Relaxed structures: Ge0.875Sn0.125/Si0.375Ge0.53125Sn0.09375 on Ge0.9Sn0.1(001)

Each layer is strained to the substrate's lattice, and an alloy is one quasirandom cell.

Bulk Si0.375Ge0.53125Sn0.09375, strained in its (001) plane (17 Ge, 12 Si and 3 Sn atoms), relaxed in r2SCAN+rVV10:
32
Lattice="8.1162 0 0 0 8.1162 0 0 0 11.1459" pbc="T T T"
Ge 4.041 4.069 0.635
Si 4.092 8.106 0.629
Ge 0.022 4.1 0.665
Ge 8.086 8.075 0.66
Si 2.04 4.159 2.012
Ge 2.052 8.033 1.951
Ge 6.068 8.113 2.023
Ge 6.079 4.067 2.087
Sn 2.013 2.037 3.442
Ge 6.096 1.979 3.446
Ge 2.046 6.097 3.458
Ge 6.061 6.143 3.467
Si 4.062 6.22 4.817
Ge 4.15 1.891 4.886
Ge 8.097 6.134 4.892
Ge 8.015 1.984 4.957
Sn 4.178 4.095 6.224
Ge 7.981 4.065 6.273
Si 0.009 8.111 6.337
Si 4.047 8.077 6.302
Si 2.035 0.015 7.661
Ge 6.081 8.113 7.678
Sn 1.956 4.039 7.775
Si 6.153 4.047 7.799
Si 2.056 1.885 9.134
Si 6.074 2.026 9.075
Ge 6.102 6.078 9.103
Ge 2.027 6.227 9.163
Si 4.07 1.983 10.435
Ge 8.115 1.993 10.436
Si 4.087 6.129 10.458
Si 8.099 6.117 10.456

A superlattice of the two layers (72 Ge, 15 Si and 9 Sn atoms), relaxed in r2SCAN:
96
Lattice="8.1162 0 0 0 8.1162 0 0 0 34.0799" pbc="T T T"
Ge 8.086 4.104 0.719
Ge 4.08 8.058 0.742
Ge 8.1 8.056 0.728
Ge 4.091 4.1 0.752
Ge 2.015 4.085 2.081
Ge 2.02 8.076 2.121
Ge 6.105 4.102 2.185
Ge 6.102 8.06 2.173
Ge 1.951 2.047 3.426
Ge 6.175 2.021 3.517
Ge 2.039 6.054 3.561
Ge 6.084 6.084 3.65
Ge 0.052 2.043 4.954
Sn 4.017 2.041 4.975
Ge 0.034 6.067 4.988
Ge 4.029 6.059 5.043
Ge 0.109 8.112 6.336
Ge 0.03 4.06 6.421
Ge 4.041 4.114 6.545
Ge 3.935 8.042 6.46
Sn 6.118 0.057 7.836
Ge 6.13 4.025 7.851
Ge 1.997 4.086 7.934
Ge 1.982 8.085 7.923
Ge 1.943 2.028 9.291
Ge 6.186 2.128 9.362
Ge 2.003 6.088 9.41
Sn 6.093 6.016 9.494
Sn 4.043 2.048 10.829
Ge 0.028 2.056 10.832
Ge 0.104 6.08 10.936
Ge 3.94 6.081 10.945
Ge 0.02 0.015 12.274
Ge 0.048 4.061 12.307
Ge 4.008 4.121 12.394
Ge 4.035 8.065 12.376
Ge 6.109 4.087 13.695
Ge 6.119 8.105 13.713
Ge 1.993 0.006 13.759
Ge 2.002 4.068 13.792
Ge 1.947 2.035 15.144
Ge 6.162 2.049 15.089
Ge 6.102 6.085 15.14
Ge 2.011 6.097 15.191
Sn 4.063 2.023 16.635
Ge 8.105 2.059 16.594
Ge 4.079 6.112 16.575
Ge 8.091 6.077 16.566
Ge 8.1 8.1 17.935
Ge 0 4.099 18.04
Si 4.068 8.004 18.045
Ge 4.052 4.184 18.1
Ge 2.018 8.011 19.325
Si 2.017 4.193 19.402
Ge 6.094 8.088 19.364
Ge 6.092 4.096 19.506
Sn 2.012 2.04 20.798
Ge 6.094 1.967 20.805
Ge 2.009 6.104 20.869
Ge 6.092 6.162 20.877
Si 4.06 6.229 22.193
Ge 4.147 1.886 22.254
Ge 8.016 1.979 22.328
Ge 8.095 6.139 22.323
Sn 4.178 4.095 23.603
Si 0.011 0.006 23.735
Ge 7.98 4.052 23.67
Si 4.043 8.08 23.683
Si 2.037 0.018 25.049
Ge 6.079 0.001 25.062
Sn 1.958 4.031 25.172
Si 6.151 4.041 25.192
Si 2.057 1.872 26.53
Si 6.073 2.018 26.466
Ge 6.105 6.082 26.492
Ge 2.024 6.234 26.555
Si 4.074 1.97 27.818
Ge 8.113 1.971 27.837
Si 4.09 6.13 27.845
Si 8.098 6.127 27.86
Ge 4.04 4.056 29.141
Ge 0.026 4.091 29.18
Si 4.102 8.105 29.172
Ge 8.077 8.07 29.256
Si 2.048 4.139 30.517
Ge 2.085 8.027 30.513
Ge 6.076 4.053 30.578
Ge 6.036 8.111 30.63
Sn 2.039 2.047 31.99
Ge 6.078 2.032 32.016
Ge 2.088 6.055 31.975
Ge 6.037 6.072 32.005
Ge 0 6.079 33.334
Si 4.066 6.067 33.41
Ge 4.146 2.031 33.5
Ge 8.029 2.022 33.483
